Relaxed structures: Pm-3m KTaO3(100) on P21/c Ca3WO6(001)

2 cells of KTaO3(100) on 1 of Ca3WO6(001), with [01-1] along [100]; the film is strained by +3.2% and −2.0% in the plane and +0.0% along its normal. The learned potential PET-MAD placed the film on the substrate, for up to three pairs of terminations. DFT then relaxed up to 6 Å on each side of the interface, with the rest of the substrate held and the rest of the film rigid, and the same atoms of each slab alone.

The interface (15 Ca, 10 K, 60 O, 10 Ta and 5 W atoms), relaxed in r2SCAN+rVV10:
100
Lattice="5.5181 0 0 0 5.8114 0 0 0 53.76" pbc="T T F"
O 0.672 5.48 6.782
Ca 2.68 0.311 7.122
O 2.389 2.595 7.104
Ca 0.253 3.37 7.147
O 3.769 4.553 8.398
O 4.558 1.985 8.581
Ca 0.073 0.022 8.91
W 2.929 2.909 8.904
O 1.299 3.881 9.287
O 2.031 1.234 9.387
O 3.476 3.202 10.732
Ca 0.183 2.562 10.858
Ca 2.757 5.456 10.957
O 4.964 0.319 11.117
O 0.994 4.208 12.334
O 1.647 1.016 12.496
W 0.073 0 12.901
Ca 2.833 2.906 12.901
O 4.019 4.796 13.305
O 4.671 1.604 13.467
O 0.702 5.5 14.695
Ca 2.913 0.348 14.844
Ca 5.487 3.253 14.941
O 2.18 2.595 15.089
O 3.729 4.51 16.318
O 4.381 1.89 16.48
Ca 0.049 0 16.884
W 2.808 2.906 16.884
O 1.235 3.922 17.288
O 1.887 1.302 17.45
O 3.436 3.217 18.679
Ca 0.129 2.558 18.828
Ca 2.703 5.464 18.924
O 4.915 0.311 19.073
O 0.945 4.208 20.301
O 1.612 1.01 20.457
W 0.031 0.005 20.868
Ca 2.762 2.918 20.869
O 3.983 4.776 21.277
O 4.604 1.611 21.386
Ca 2.879 0.419 22.694
O 0.635 5.561 22.662
Ca 5.425 3.258 22.881
O 2.023 2.478 23.062
O 3.664 4.628 24.277
O 4.042 1.854 24.378
W 2.723 3.176 24.793
Ca 5.449 0.092 24.928
O 0.995 3.815 24.866
O 2.836 2.941 26.57
O 0.145 0.24 26.997
K 0.032 2.95 27.077
Ta 0.058 0.032 28.843
O 1.448 1.621 28.946
O 4.197 1.607 28.927
O 1.449 4.437 28.889
O 4.202 4.45 28.852
Ta 2.812 2.948 29.002
O 0.071 0.111 30.922
K 2.827 0.089 30.869
K 0.066 3.001 30.914
O 2.837 3.036 30.895
Ta 0.07 0.11 32.895
O 1.449 1.563 32.895
O 4.208 1.563 32.895
Ta 2.829 3.016 32.895
O 1.449 4.469 32.895
O 4.208 4.469 32.895
O 0.07 0.11 34.886
K 2.829 0.11 34.886
K 0.07 3.016 34.886
O 2.829 3.016 34.886
Ta 0.07 0.11 36.877
O 1.449 1.563 36.877
O 4.208 1.563 36.877
Ta 2.829 3.016 36.877
O 1.449 4.469 36.877
O 4.208 4.469 36.877
O 0.07 0.11 38.869
K 2.829 0.11 38.869
K 0.07 3.016 38.869
O 2.829 3.016 38.869
Ta 0.07 0.11 40.86
O 1.449 1.563 40.86
O 4.208 1.563 40.86
Ta 2.829 3.016 40.86
O 1.449 4.469 40.86
O 4.208 4.469 40.86
O 2.829 3.015 42.817
O 0.073 0.108 42.861
K 2.831 0.113 42.874
K 0.072 3.017 42.919
Ta 0.07 0.111 44.705
O 1.436 1.494 44.976
O 4.225 1.496 44.972
O 1.433 4.529 44.979
O 4.224 4.53 44.974
Ta 2.829 3.019 45.118
O 2.832 3.013 46.892
K 2.827 0.109 47.003

The strained slab of Pm-3m KTaO3(100) alone (10 K, 30 O and 10 Ta atoms), relaxed in r2SCAN+rVV10:
50
Lattice="5.5181 0 0 0 5.8114 0 0 0 33.6" pbc="T T F"
K 0.059 3.004 6.716
O 0.06 0.097 6.793
Ta 0.058 0.1 8.57
O 1.454 1.615 8.697
O 4.181 1.614 8.696
O 1.454 4.39 8.698
O 4.183 4.39 8.697
Ta 2.817 3.005 8.977
O 0.059 0.098 10.847
K 2.818 0.099 10.764
K 0.059 3.006 10.81
O 2.818 3.004 10.815
Ta 0.059 0.099 12.817
O 1.438 1.551 12.817
O 4.197 1.551 12.817
Ta 2.817 3.004 12.817
O 1.438 4.457 12.817
O 4.197 4.457 12.817
O 0.059 0.099 14.808
K 2.817 0.099 14.808
K 0.059 3.004 14.808
O 2.817 3.004 14.808
Ta 0.059 0.099 16.799
O 1.438 1.551 16.799
O 4.197 1.551 16.799
Ta 2.817 3.004 16.799
O 1.438 4.457 16.799
O 4.197 4.457 16.799
O 0.059 0.099 18.791
K 2.817 0.099 18.791
K 0.059 3.004 18.791
O 2.817 3.004 18.791
Ta 0.059 0.099 20.782
O 1.438 1.551 20.782
O 4.197 1.551 20.782
Ta 2.817 3.004 20.782
O 1.438 4.457 20.782
O 4.197 4.457 20.782
O 2.818 3.003 22.739
O 0.062 0.096 22.784
K 2.82 0.102 22.797
K 0.061 3.006 22.841
Ta 0.059 0.1 24.628
O 1.424 1.482 24.898
O 4.213 1.484 24.894
O 1.421 4.517 24.901
O 4.212 4.518 24.896
Ta 2.817 3.007 25.04
O 2.821 3.002 26.815
K 2.816 0.098 26.925

The interface (15 Ca, 10 K, 60 O, 10 Ta and 5 W atoms), relaxed in r2SCAN+rVV10:
100
Lattice="5.5181 0 0 0 5.8114 0 0 0 56" pbc="T T F"
O 0.948 4.418 7.506
O 1.636 1.131 8.036
Ca 2.792 3.073 8.076
W 0.288 5.799 8.475
O 4.601 1.487 8.669
O 4.194 4.713 8.781
Ca 3.065 0.414 10.136
O 0.895 5.412 10.146
Ca 5.452 3.156 10.195
O 2.243 2.666 10.38
O 3.798 4.499 11.675
O 4.402 1.844 11.756
W 2.839 2.919 12.19
Ca 0.091 5.791 12.264
O 1.284 3.922 12.612
O 1.936 1.302 12.774
O 3.485 3.217 14.002
Ca 0.178 2.558 14.151
Ca 2.752 5.464 14.248
O 4.964 0.311 14.396
O 0.994 4.208 15.625
O 1.647 1.016 15.787
W 0.073 0 16.191
Ca 2.833 2.906 16.191
O 4.019 4.796 16.595
O 4.671 1.604 16.758
O 0.702 5.5 17.986
Ca 2.913 0.348 18.135
Ca 5.487 3.253 18.231
O 2.18 2.595 18.38
O 3.729 4.51 19.608
O 4.381 1.89 19.77
Ca 0.049 0 20.175
W 2.808 2.906 20.175
O 1.235 3.922 20.579
O 1.887 1.302 20.741
O 3.441 3.225 21.961
Ca 0.13 2.549 22.083
Ca 2.69 5.464 22.232
O 4.898 0.3 22.356
O 0.878 4.153 23.646
O 1.556 1.022 23.75
W 5.495 0.026 24.18
Ca 2.82 2.915 24.155
O 3.896 4.856 24.566
O 4.597 1.623 24.723
Ca 0.216 3.258 25.794
O 0.583 5.494 25.935
Ca 2.715 0.457 26.104
O 2.182 2.61 26.293
O 3.356 0.222 28.385
K 3.353 3.203 28.386
Ta 3.4 0.271 30.187
O 2.002 1.76 30.325
O 4.79 1.76 30.29
O 2 4.553 30.334
O 4.793 4.559 30.315
Ta 0.64 3.169 30.561
K 0.638 0.258 32.348
O 3.397 0.255 32.421
O 0.627 3.155 32.402
K 3.395 3.165 32.393
Ta 3.395 0.255 34.396
O 2.015 1.708 34.396
O 4.774 1.708 34.396
Ta 0.635 3.161 34.396
O 2.015 4.614 34.396
O 4.774 4.614 34.396
K 0.635 0.255 36.388
O 3.395 0.255 36.388
O 0.635 3.161 36.388
K 3.395 3.161 36.388
Ta 3.395 0.255 38.379
O 2.015 1.708 38.379
O 4.774 1.708 38.379
Ta 0.635 3.161 38.379
O 2.015 4.614 38.379
O 4.774 4.614 38.379
K 0.635 0.255 40.37
O 3.395 0.255 40.37
O 0.635 3.161 40.37
K 3.395 3.161 40.37
Ta 3.395 0.255 42.361
O 2.015 1.708 42.361
O 4.774 1.708 42.361
Ta 0.635 3.161 42.361
O 2.015 4.614 42.361
O 4.774 4.614 42.361
O 0.635 3.16 44.319
K 0.637 0.258 44.376
O 3.398 0.253 44.363
K 3.397 3.162 44.42
Ta 3.395 0.256 46.207
O 2.031 1.64 46.473
O 4.76 1.639 46.478
O 2.03 4.675 46.476
O 4.757 4.674 46.48
Ta 0.635 3.164 46.619
O 0.638 3.158 48.394
K 0.634 0.254 48.504
